Relaxed structures: C2/m Ni3Sn4(100) on Fm-3m Cu(111)

4 cells of Ni3Sn4(100) on 15 of Cu(111), with [01-1] along [2-31]; the film is strained by +3.5% and −4.9% in the plane and +0.9% along its normal. The learned potential PET-MAD placed the film on the substrate, for up to three pairs of terminations. DFT then relaxed up to 6 Å on each side of the interface, with the rest of the substrate held and the rest of the film rigid, and the same atoms of each slab alone.

The interface (90 Cu, 24 Ni and 32 Sn atoms), relaxed in r2SCAN+rVV10:
146
Lattice="-1.262 6.5574 0 -12.6197 0 0 0 0 35.84" pbc="T T F"
Cu -11.357 0.724 6.607
Cu -8.833 0.724 6.607
Cu -6.309 0.724 6.607
Cu -3.785 0.724 6.607
Cu -1.261 0.724 6.607
Cu -12.619 2.909 6.607
Cu -10.095 2.909 6.607
Cu -7.571 2.909 6.607
Cu -5.047 2.909 6.607
Cu -2.523 2.909 6.607
Cu -11.357 5.095 6.607
Cu -8.833 5.095 6.607
Cu -6.309 5.095 6.607
Cu -3.785 5.095 6.607
Cu -1.261 5.095 6.607
Cu -12.62 1.452 8.634
Cu -10.096 1.452 8.634
Cu -7.572 1.452 8.634
Cu -5.048 1.452 8.634
Cu -2.524 1.452 8.634
Cu -11.358 3.638 8.634
Cu -8.834 3.638 8.634
Cu -6.31 3.638 8.634
Cu -3.786 3.638 8.634
Cu -1.262 3.638 8.634
Cu -12.62 5.824 8.634
Cu -10.096 5.824 8.634
Cu -7.572 5.824 8.634
Cu -5.048 5.824 8.634
Cu -2.524 5.824 8.634
Cu -12.615 0.002 10.667
Cu -10.091 0.002 10.667
Cu -7.567 0.002 10.667
Cu -5.043 0.002 10.667
Cu -2.519 0.002 10.667
Cu -11.353 2.188 10.667
Cu -8.829 2.188 10.667
Cu -6.305 2.188 10.667
Cu -3.781 2.188 10.667
Cu -1.257 2.188 10.667
Cu -12.615 4.374 10.667
Cu -10.091 4.374 10.667
Cu -7.567 4.374 10.667
Cu -5.043 4.374 10.667
Cu -2.519 4.374 10.667
Cu -11.349 0.727 12.733
Cu -8.831 0.716 12.694
Cu -6.293 0.727 12.717
Cu -3.787 0.735 12.718
Cu -1.26 0.731 12.72
Cu -12.614 2.91 12.703
Cu -10.081 2.918 12.725
Cu -7.569 2.931 12.703
Cu -5.045 2.915 12.736
Cu -2.522 2.934 12.703
Cu -11.362 5.105 12.735
Cu -8.825 5.104 12.743
Cu -6.302 5.111 12.718
Cu -3.781 5.111 12.732
Cu -1.254 5.115 12.736
Cu -7.582 1.463 14.673
Cu -2.544 1.489 14.728
Cu -11.364 3.621 14.743
Cu -1.25 3.642 14.742
Cu -12.628 1.427 14.759
Cu -10.062 1.424 14.755
Cu -5.041 1.442 14.812
Cu -8.813 3.644 14.819
Cu -3.795 3.647 14.779
Cu -6.323 3.684 14.764
Cu -10.117 5.809 14.78
Cu -7.543 5.827 14.812
Cu -5.064 5.838 14.785
Cu -2.515 5.84 14.797
Cu -12.631 5.837 14.868
Cu -7.566 0.068 16.683
Cu -2.573 0.065 16.723
Cu -11.308 2.08 16.699
Cu -6.412 2.225 16.658
Cu -1.274 2.174 16.748
Cu -8.863 2.188 16.845
Cu -12.641 4.313 16.846
Cu -10.146 4.289 16.804
Cu -2.484 4.345 16.769
Cu -5.047 4.376 16.846
Cu -3.788 2.215 16.892
Cu -11.34 6.508 16.98
Cu -5.081 0.07 17.051
Cu -7.636 4.433 17.056
Cu -1.295 6.54 17.071
Ni -3.46 5.345 18.631
Ni -9.445 5.602 18.64
Ni -12.427 2.487 18.659
Ni -5.394 2.512 18.675
Sn -1.899 1.254 19.194
Sn -7.782 1.493 19.175
Sn -11.779 4.845 19.255
Sn -5.832 4.912 19.293
Sn -10.924 1.272 20.227
Sn -2.089 4.392 20.379
Sn -4.636 1.183 20.544
Sn -8.496 4.406 20.504
Ni -6.503 2.868 21.028
Ni -3.983 6.095 21.048
Ni -10.301 6.192 20.987
Ni -12.828 2.833 21.072
Ni -8.896 2.127 21.706
Ni -12.649 5.401 21.704
Ni -2.544 2.104 21.777
Ni -6.376 5.417 21.81
Sn -0.593 0.493 22.248
Sn -6.987 0.52 22.335
Sn -10.776 3.762 22.334
Sn -4.409 3.805 22.302
Sn -9.889 0.295 23.41
Sn -3.529 0.284 23.474
Sn -7.342 3.554 23.458
Sn -1.04 3.567 23.462
Ni -9.652 2.756 24.316
Ni -3.342 2.756 24.316
Ni -13.437 6.034 24.316
Ni -7.128 6.034 24.316
Sn -11.929 1.935 25.212
Sn -5.619 1.935 25.212
Sn -9.405 5.214 25.212
Sn -3.095 5.214 25.212
Sn -8.594 1.757 26.37
Sn -2.285 1.757 26.37
Sn -12.38 5.036 26.37
Sn -6.071 5.036 26.37
Ni -6.658 0.15 26.811
Ni -0.348 0.15 26.811
Ni -10.444 3.428 26.811
Ni -4.134 3.428 26.811
Ni -12.818 2.702 27.582
Ni -6.508 2.702 27.582
Ni -10.294 5.981 27.582
Ni -3.984 5.981 27.582
Sn -10.882 1.063 28.347
Sn -4.572 1.063 28.347
Sn -8.358 4.342 28.347
Sn -2.048 4.342 28.347
Sn -7.501 0.821 29.289
Sn -1.191 0.821 29.289
Sn -11.287 4.099 29.289
Sn -4.977 4.099 29.289

The strained slab of C2/m Ni3Sn4(100) alone (24 Ni and 32 Sn atoms), relaxed in r2SCAN+rVV10:
56
Lattice="-1.262 6.5574 0 -12.6197 0 0 0 0 24" pbc="T T F"
Ni -12.23 2.423 6.705
Ni -5.92 2.423 6.705
Ni -9.706 5.702 6.705
Ni -3.396 5.702 6.705
Sn -8.125 1.514 7.295
Sn -1.815 1.514 7.295
Sn -11.911 4.793 7.295
Sn -5.601 4.793 7.295
Sn -10.959 1.177 8.375
Sn -4.649 1.177 8.375
Sn -8.435 4.456 8.375
Sn -2.125 4.456 8.375
Ni -12.826 2.855 9.11
Ni -6.516 2.855 9.11
Ni -10.302 6.133 9.11
Ni -3.992 6.133 9.11
Ni -8.89 2.128 9.76
Ni -2.58 2.128 9.76
Ni -12.676 5.406 9.76
Ni -6.366 5.406 9.76
Sn -6.946 0.52 10.313
Sn -0.636 0.52 10.313
Sn -10.731 3.799 10.313
Sn -4.422 3.799 10.313
Sn -9.882 0.315 11.476
Sn -3.572 0.315 11.476
Sn -7.358 3.594 11.476
Sn -1.048 3.594 11.476
Ni -9.663 2.782 12.329
Ni -3.354 2.782 12.329
Ni -13.449 6.061 12.329
Ni -7.139 6.061 12.329
Sn -11.941 1.962 13.224
Sn -5.631 1.962 13.224
Sn -9.417 5.241 13.224
Sn -3.107 5.241 13.224
Sn -8.606 1.784 14.382
Sn -2.296 1.784 14.382
Sn -12.392 5.062 14.382
Sn -6.082 5.062 14.382
Ni -6.67 0.176 14.824
Ni -0.36 0.176 14.824
Ni -10.455 3.455 14.824
Ni -4.146 3.455 14.824
Ni -12.83 2.729 15.595
Ni -6.52 2.729 15.595
Ni -10.306 6.008 15.595
Ni -3.996 6.008 15.595
Sn -10.894 1.09 16.36
Sn -4.584 1.09 16.36
Sn -8.37 4.369 16.36
Sn -2.06 4.369 16.36
Sn -7.512 0.848 17.302
Sn -1.203 0.848 17.302
Sn -11.298 4.126 17.302
Sn -4.989 4.126 17.302

The interface (90 Cu, 24 Ni and 32 Sn atoms), relaxed in r2SCAN+rVV10:
146
Lattice="-1.262 6.5574 0 -12.6197 0 0 0 0 35.84" pbc="T T F"
Cu -11.357 0.724 6.577
Cu -8.833 0.724 6.577
Cu -6.309 0.724 6.577
Cu -3.785 0.724 6.577
Cu -1.261 0.724 6.577
Cu -12.619 2.909 6.577
Cu -10.095 2.909 6.577
Cu -7.571 2.909 6.577
Cu -5.047 2.909 6.577
Cu -2.523 2.909 6.577
Cu -11.357 5.095 6.577
Cu -8.833 5.095 6.577
Cu -6.309 5.095 6.577
Cu -3.785 5.095 6.577
Cu -1.261 5.095 6.577
Cu -12.62 1.452 8.605
Cu -10.096 1.452 8.605
Cu -7.572 1.452 8.605
Cu -5.048 1.452 8.605
Cu -2.524 1.452 8.605
Cu -11.358 3.638 8.605
Cu -8.834 3.638 8.605
Cu -6.31 3.638 8.605
Cu -3.786 3.638 8.605
Cu -1.262 3.638 8.605
Cu -12.62 5.824 8.605
Cu -10.096 5.824 8.605
Cu -7.572 5.824 8.605
Cu -5.048 5.824 8.605
Cu -2.524 5.824 8.605
Cu -12.615 0.002 10.637
Cu -10.091 0.002 10.637
Cu -7.567 0.002 10.637
Cu -5.043 0.002 10.637
Cu -2.519 0.002 10.637
Cu -11.353 2.188 10.637
Cu -8.829 2.188 10.637
Cu -6.305 2.188 10.637
Cu -3.781 2.188 10.637
Cu -1.257 2.188 10.637
Cu -12.615 4.374 10.637
Cu -10.091 4.374 10.637
Cu -7.567 4.374 10.637
Cu -5.043 4.374 10.637
Cu -2.519 4.374 10.637
Cu -8.845 0.703 12.642
Cu -11.373 0.725 12.718
Cu -6.289 0.722 12.657
Cu -3.77 0.741 12.692
Cu -1.264 0.74 12.697
Cu -12.628 2.912 12.709
Cu -10.095 2.915 12.697
Cu -7.568 2.919 12.663
Cu -5.031 2.928 12.686
Cu -2.523 2.941 12.701
Cu -11.379 5.091 12.69
Cu -8.825 5.088 12.707
Cu -6.298 5.122 12.66
Cu -3.78 5.112 12.714
Cu -1.264 5.11 12.721
Cu -7.597 1.404 14.6
Cu -10.046 1.394 14.707
Cu -5.045 1.461 14.716
Cu -2.543 1.524 14.742
Cu -11.372 3.608 14.746
Cu -6.307 3.712 14.667
Cu -10.111 5.757 14.706
Cu -5.077 5.848 14.747
Cu -12.649 1.437 14.79
Cu -8.797 3.552 14.777
Cu -3.816 3.672 14.804
Cu -1.26 3.653 14.786
Cu -12.634 5.804 14.823
Cu -7.56 5.822 14.752
Cu -2.535 5.858 14.775
Cu -6.503 2.259 16.487
Cu -7.611 0.083 16.643
Cu -2.631 0.123 16.694
Cu -11.178 2.067 16.663
Cu -10.07 4.244 16.72
Cu -2.514 4.38 16.791
Cu -11.322 6.484 16.826
Cu -5.133 0.092 16.889
Cu -1.35 2.203 16.875
Cu -3.882 2.251 16.889
Cu -7.633 4.427 16.859
Cu -5.148 4.459 16.904
Cu -13.871 6.552 16.928
Cu -12.598 4.33 16.958
Cu -8.768 2.159 17.64
Sn -5.861 2.441 18.819
Sn -9.725 5.65 18.836
Sn -12.268 2.38 18.853
Sn -3.407 5.608 18.863
Ni -3.96 0.765 19.127
Ni -10.33 0.776 19.207
Ni -1.471 4.036 19.188
Ni -7.802 3.994 19.299
Ni -7.946 1.424 20.086
Ni -1.651 1.393 20.168
Ni -11.743 4.7 20.159
Ni -5.431 4.689 20.172
Sn -7.294 6.343 20.414
Sn -9.857 3.028 20.491
Sn -3.503 3.033 20.498
Sn -13.619 6.312 20.473
Sn -10.72 6.537 21.731
Sn -6.951 3.248 21.751
Sn -0.635 3.253 21.752
Sn -4.431 6.521 21.751
Ni -7.136 0.767 22.55
Ni -0.829 0.759 22.578
Ni -10.925 4.043 22.585
Ni -4.615 4.033 22.585
Sn -11.158 1.581 23.453
Sn -4.854 1.581 23.454
Sn -8.636 4.871 23.453
Sn -2.33 4.865 23.46
Sn -8.234 1.789 24.606
Sn -1.924 1.789 24.606
Sn -12.02 5.068 24.606
Sn -5.71 5.068 24.606
Ni -6.361 0.115 25.115
Ni -0.051 0.115 25.115
Ni -10.147 3.393 25.115
Ni -3.837 3.393 25.115
Ni -10.324 0.861 25.913
Ni -4.014 0.861 25.913
Ni -7.8 4.14 25.913
Ni -1.49 4.14 25.913
Sn -12.233 2.465 26.474
Sn -5.923 2.465 26.474
Sn -9.709 5.744 26.474
Sn -3.399 5.744 26.474
Sn -9.371 2.748 27.649
Sn -3.061 2.748 27.649
Sn -13.157 6.027 27.649
Sn -6.847 6.027 27.649
Ni -9.528 0.255 28.377
Ni -3.218 0.255 28.377
Ni -7.004 3.534 28.377
Ni -0.694 3.534 28.377
Sn -7.355 1.203 29.323
Sn -1.046 1.203 29.323
Sn -11.141 4.482 29.323
Sn -4.832 4.482 29.323

The strained slab of C2/m Ni3Sn4(100) alone (24 Ni and 32 Sn atoms), relaxed in r2SCAN+rVV10:
56
Lattice="-1.262 6.5574 0 -12.6197 0 0 0 0 24" pbc="T T F"
Sn -12.301 2.396 6.716
Sn -5.991 2.396 6.716
Sn -9.777 5.675 6.716
Sn -3.467 5.675 6.716
Ni -10.342 0.745 7.406
Ni -4.032 0.745 7.406
Ni -7.818 4.023 7.406
Ni -1.508 4.023 7.406
Ni -7.986 1.435 8.154
Ni -1.676 1.435 8.154
Ni -11.772 4.714 8.154
Ni -5.462 4.714 8.154
Sn -9.903 3.051 8.414
Sn -3.593 3.051 8.414
Sn -13.689 6.33 8.414
Sn -7.379 6.33 8.414
Sn -6.936 3.219 9.745
Sn -0.626 3.219 9.745
Sn -10.722 6.497 9.745
Sn -4.412 6.497 9.745
Ni -7.15 0.749 10.577
Ni -0.84 0.749 10.577
Ni -10.936 4.028 10.577
Ni -4.626 4.028 10.577
Sn -11.159 1.561 11.449
Sn -4.849 1.561 11.449
Sn -8.635 4.839 11.449
Sn -2.325 4.839 11.449
Sn -8.24 1.774 12.609
Sn -1.93 1.774 12.609
Sn -12.026 5.053 12.609
Sn -5.716 5.053 12.609
Ni -6.367 0.1 13.118
Ni -0.057 0.1 13.118
Ni -10.153 3.378 13.118
Ni -3.843 3.378 13.118
Ni -10.33 0.846 13.916
Ni -4.02 0.846 13.916
Ni -7.806 4.125 13.916
Ni -1.496 4.125 13.916
Sn -12.239 2.45 14.477
Sn -5.929 2.45 14.477
Sn -9.715 5.729 14.477
Sn -3.405 5.729 14.477
Sn -9.377 2.734 15.652
Sn -3.067 2.734 15.652
Sn -13.163 6.012 15.652
Sn -6.853 6.012 15.652
Ni -9.534 0.24 16.38
Ni -3.224 0.24 16.38
Ni -7.01 3.519 16.38
Ni -0.7 3.519 16.38
Sn -7.361 1.188 17.326
Sn -1.052 1.188 17.326
Sn -11.147 4.467 17.326
Sn -4.837 4.467 17.326

The interface (90 Cu, 24 Ni and 32 Sn atoms), relaxed in r2SCAN+rVV10:
146
Lattice="-1.262 6.5574 0 -12.6197 0 0 0 0 35.84" pbc="T T F"
Cu -11.357 0.724 6.603
Cu -8.833 0.724 6.603
Cu -6.309 0.724 6.603
Cu -3.785 0.724 6.603
Cu -1.261 0.724 6.603
Cu -12.619 2.909 6.603
Cu -10.095 2.909 6.603
Cu -7.571 2.909 6.603
Cu -5.047 2.909 6.603
Cu -2.523 2.909 6.603
Cu -11.357 5.095 6.603
Cu -8.833 5.095 6.603
Cu -6.309 5.095 6.603
Cu -3.785 5.095 6.603
Cu -1.261 5.095 6.603
Cu -12.62 1.452 8.631
Cu -10.096 1.452 8.631
Cu -7.572 1.452 8.631
Cu -5.048 1.452 8.631
Cu -2.524 1.452 8.631
Cu -11.358 3.638 8.631
Cu -8.834 3.638 8.631
Cu -6.31 3.638 8.631
Cu -3.786 3.638 8.631
Cu -1.262 3.638 8.631
Cu -12.62 5.824 8.631
Cu -10.096 5.824 8.631
Cu -7.572 5.824 8.631
Cu -5.048 5.824 8.631
Cu -2.524 5.824 8.631
Cu -12.615 0.002 10.663
Cu -10.091 0.002 10.663
Cu -7.567 0.002 10.663
Cu -5.043 0.002 10.663
Cu -2.519 0.002 10.663
Cu -11.353 2.188 10.663
Cu -8.829 2.188 10.663
Cu -6.305 2.188 10.663
Cu -3.781 2.188 10.663
Cu -1.257 2.188 10.663
Cu -12.615 4.374 10.663
Cu -10.091 4.374 10.663
Cu -7.567 4.374 10.663
Cu -5.043 4.374 10.663
Cu -2.519 4.374 10.663
Cu -11.351 0.749 12.7
Cu -8.827 0.742 12.72
Cu -6.292 0.741 12.732
Cu -3.787 0.746 12.726
Cu -1.258 0.731 12.738
Cu -12.606 2.915 12.708
Cu -10.082 2.923 12.711
Cu -7.572 2.918 12.712
Cu -5.042 2.911 12.725
Cu -2.519 2.903 12.688
Cu -11.354 5.106 12.712
Cu -8.824 5.117 12.711
Cu -6.305 5.101 12.705
Cu -3.769 5.104 12.721
Cu -1.258 5.115 12.709
Cu -6.332 3.611 14.745
Cu -3.74 3.601 14.735
Cu -1.281 3.628 14.689
Cu -5.051 5.845 14.719
Cu -12.619 5.891 14.735
Cu -2.531 1.435 14.801
Cu -12.608 1.451 14.79
Cu -10.111 1.462 14.778
Cu -7.557 1.46 14.773
Cu -11.337 3.628 14.756
Cu -8.841 3.676 14.764
Cu -10.118 5.836 14.753
Cu -7.547 5.83 14.767
Cu -2.494 5.815 14.828
Cu -5.047 1.463 14.882
Cu -4.979 4.338 16.59
Cu -12.716 4.443 16.577
Cu -8.886 2.231 16.716
Cu -1.233 2.257 16.737
Cu -8.823 6.493 16.739
Cu -7.587 4.36 16.84
Cu -3.825 6.469 16.812
Cu -10.108 0.029 16.916
Cu -11.384 2.216 16.939
Cu -10.087 4.407 16.861
Cu -2.534 4.37 16.935
Cu -6.319 6.537 16.936
Cu -12.622 0.046 17.014
Cu -6.308 2.171 16.991
Cu -3.773 2.151 16.985
Sn -11.845 4.319 18.849
Sn -8.1 1.14 18.869
Sn -1.88 1.137 18.898
Sn -5.795 4.307 18.864
Ni -3.378 5.189 19.301
Ni -12.108 1.834 19.421
Ni -9.516 5.19 19.381
Ni -5.75 1.86 19.512
Sn -13.639 5.967 20.321
Sn -9.827 2.734 20.397
Sn -3.55 2.824 20.405
Sn -7.315 6.042 20.456
Sn -0.57 2.871 21.489
Sn -10.665 6.15 21.475
Sn -4.345 6.175 21.471
Sn -6.867 2.886 21.552
Ni -11.288 1.22 21.976
Ni -4.962 1.252 22.037
Ni -8.772 4.516 22.01
Ni -2.445 4.534 21.994
Ni -8.965 1.981 22.896
Ni -2.647 1.99 22.895
Ni -12.749 5.255 22.879
Ni -6.435 5.258 22.901
Sn -7.09 0.303 23.386
Sn -0.768 0.314 23.355
Sn -10.875 3.587 23.365
Sn -4.537 3.613 23.384
Sn -10.475 0.53 24.545
Sn -4.165 0.53 24.545
Sn -7.951 3.808 24.545
Sn -1.641 3.808 24.545
Ni -8.18 1.349 25.385
Ni -1.871 1.349 25.385
Ni -11.966 4.627 25.385
Ni -5.657 4.627 25.385
Sn -12.198 2.166 26.247
Sn -5.888 2.166 26.247
Sn -9.674 5.444 26.247
Sn -3.364 5.444 26.247
Sn -9.18 2.302 27.563
Sn -2.87 2.302 27.563
Sn -12.966 5.581 27.563
Sn -6.656 5.581 27.563
Ni -7.326 0.631 27.82
Ni -1.016 0.631 27.82
Ni -11.112 3.91 27.82
Ni -4.802 3.91 27.82
Ni -11.282 1.335 28.547
Ni -4.972 1.335 28.547
Ni -8.758 4.614 28.547
Ni -2.448 4.614 28.547
Sn -13.1 2.97 29.319
Sn -6.791 2.97 29.319
Sn -10.577 6.248 29.319
Sn -4.267 6.248 29.319

The strained slab of C2/m Ni3Sn4(100) alone (24 Ni and 32 Sn atoms), relaxed in r2SCAN+rVV10:
56
Lattice="-1.262 6.5574 0 -12.6197 0 0 0 0 24" pbc="T T F"
Sn -7.935 0.899 6.63
Sn -1.625 0.899 6.63
Sn -11.721 4.177 6.63
Sn -5.411 4.178 6.63
Ni -12.092 1.851 7.597
Ni -5.782 1.851 7.597
Ni -9.568 5.13 7.597
Ni -3.258 5.13 7.597
Sn -9.689 2.598 8.339
Sn -3.379 2.598 8.339
Sn -13.475 5.877 8.339
Sn -7.165 5.877 8.339
Sn -13.165 2.901 9.534
Sn -6.855 2.901 9.534
Sn -10.641 6.18 9.534
Sn -4.331 6.18 9.534
Ni -11.277 1.229 10.03
Ni -4.967 1.229 10.03
Ni -8.753 4.508 10.03
Ni -2.443 4.508 10.03
Ni -8.947 1.978 10.909
Ni -2.638 1.977 10.909
Ni -12.733 5.256 10.909
Ni -6.423 5.256 10.909
Sn -7.056 0.307 11.366
Sn -0.746 0.307 11.366
Sn -10.842 3.586 11.366
Sn -4.532 3.586 11.366
Sn -10.459 0.52 12.554
Sn -4.149 0.52 12.554
Sn -7.935 3.799 12.554
Sn -1.625 3.799 12.554
Ni -8.164 1.339 13.394
Ni -1.854 1.339 13.394
Ni -11.95 4.618 13.394
Ni -5.64 4.618 13.394
Sn -12.181 2.156 14.257
Sn -5.871 2.156 14.257
Sn -9.657 5.435 14.257
Sn -3.347 5.435 14.257
Sn -9.164 2.293 15.572
Sn -2.854 2.293 15.572
Sn -12.95 5.572 15.572
Sn -6.64 5.572 15.572
Ni -7.31 0.621 15.829
Ni -1 0.621 15.829
Ni -11.096 3.9 15.829
Ni -4.786 3.9 15.829
Ni -11.265 1.326 16.556
Ni -4.956 1.326 16.556
Ni -8.741 4.604 16.556
Ni -2.432 4.604 16.556
Sn -13.084 2.96 17.328
Sn -6.774 2.96 17.328
Sn -10.56 6.239 17.328
Sn -4.25 6.239 17.328
